Relaxed surfaces of Nd2RhAg (P21/m)

Miller indices refer to the conventional cell with roughly a = 6.0 Å, b = 4.5 Å, c = 7.9 Å, beta = 111.0°. A slab's termination, or an adsorbate's site, needn't be the most stable one. Unless it was free, the lattice is the bulk crystal's, which may come from another functional.

A (100) slab (6 Ag, 12 Nd and 6 Rh atoms), relaxed in r2SCAN:
24
Lattice="4.5569 0 0 0 7.8683 0 0 0 29.7503" pbc="T T F"
Nd 1.139 2.721 7.942
Nd 1.139 6.912 7.887
Ag 3.418 4.801 8.28
Rh 3.418 0.868 8.669
Rh 1.139 4.843 10.142
Ag 1.139 0.887 10.384
Nd 3.418 6.696 10.773
Nd 3.418 2.978 10.92
Nd 1.139 4.856 13.264
Nd 1.139 1.104 13.447
Rh 3.418 3.01 13.927
Ag 3.418 6.875 13.941
Ag 1.139 3.118 15.809
Rh 1.139 6.983 15.823
Nd 3.418 1.02 16.303
Nd 3.418 5.137 16.486
Nd 1.139 7.015 18.83
Nd 1.139 3.297 18.978
Ag 3.418 1.238 19.366
Rh 3.418 5.15 19.608
Rh 1.139 1.257 21.081
Ag 1.139 5.192 21.471
Nd 3.418 7.272 21.808
Nd 3.418 3.081 21.863

A (10-1) slab (6 Ag, 12 Nd and 6 Rh atoms), relaxed in r2SCAN:
24
Lattice="4.5569 0 0 0 7.9704 0 0 0 30.5744" pbc="T T F"
Ag 3.418 5.981 7.758
Nd 3.418 3.029 8.423
Nd 1.139 7.83 8.764
Rh 1.139 4.711 9.243
Rh 3.418 0.878 10.319
Nd 3.418 5.775 10.835
Nd 1.139 2.672 11.317
Ag 1.139 7.632 11.839
Ag 3.418 3.699 13.23
Nd 3.418 0.666 13.799
Nd 1.139 5.569 14.267
Rh 1.139 2.472 14.658
Rh 3.418 6.568 15.917
Nd 3.418 3.471 16.308
Nd 1.139 0.404 16.775
Ag 1.139 5.341 17.344
Ag 3.418 1.407 18.735
Nd 3.418 6.368 19.258
Nd 1.139 3.265 19.739
Rh 1.139 0.191 20.256
Rh 3.418 4.328 21.331
Nd 3.418 1.21 21.811
Nd 1.139 6.01 22.151
Ag 1.139 3.059 22.816

A (20-1) slab (8 Ag, 16 Nd and 8 Rh atoms), relaxed in r2SCAN:
32
Lattice="4.5569 0 0 0 14.6909 0 0 0 27.6413" pbc="T T F"
Ag 3.418 5.933 7.881
Nd 1.139 8.017 8.205
Nd 3.418 3.36 9.468
Nd 1.139 11.378 9.484
Rh 1.139 5.257 9.648
Rh 3.418 9.391 9.575
Ag 3.418 13.148 10.492
Nd 1.139 0.529 10.831
Nd 3.418 6.753 10.853
Ag 1.139 8.822 11.203
Rh 3.418 2.044 11.962
Nd 1.139 4.085 12.316
Rh 1.139 12.502 12.29
Nd 3.418 10.534 12.402
Nd 3.418 14.052 13.464
Ag 1.139 1.442 13.784
Ag 3.418 5.738 13.857
Nd 1.139 7.819 14.177
Nd 1.139 11.337 15.24
Nd 3.418 3.095 15.325
Rh 3.418 9.369 15.352
Rh 1.139 5.137 15.679
Ag 3.418 13.05 16.439
Nd 1.139 0.427 16.788
Nd 3.418 6.651 16.811
Ag 1.139 8.723 17.149
Rh 3.418 1.923 17.993
Rh 1.139 12.48 18.067
Nd 1.139 3.82 18.174
Nd 3.418 10.493 18.157
Nd 3.418 13.854 19.436
Ag 1.139 1.247 19.761

A (001) slab (4 Ag, 8 Nd and 4 Rh atoms), relaxed in r2SCAN:
16
Lattice="4.5569 0 0 0 5.9205 0 0 0 29.0912" pbc="T T F"
Nd 3.418 1.126 7.898
Ag 3.418 4.164 8.732
Rh 1.139 0.163 9.351
Nd 1.139 2.862 10.387
Nd 3.418 0.004 11.328
Rh 3.418 2.812 12.449
Ag 1.139 4.56 12.989
Nd 1.139 1.63 13.97
Nd 3.418 4.29 15.121
Ag 3.418 1.361 16.102
Rh 1.139 3.108 16.642
Nd 1.139 5.917 17.763
Nd 3.418 3.058 18.704
Rh 3.418 5.758 19.74
Ag 1.139 1.756 20.36
Nd 1.139 4.795 21.193
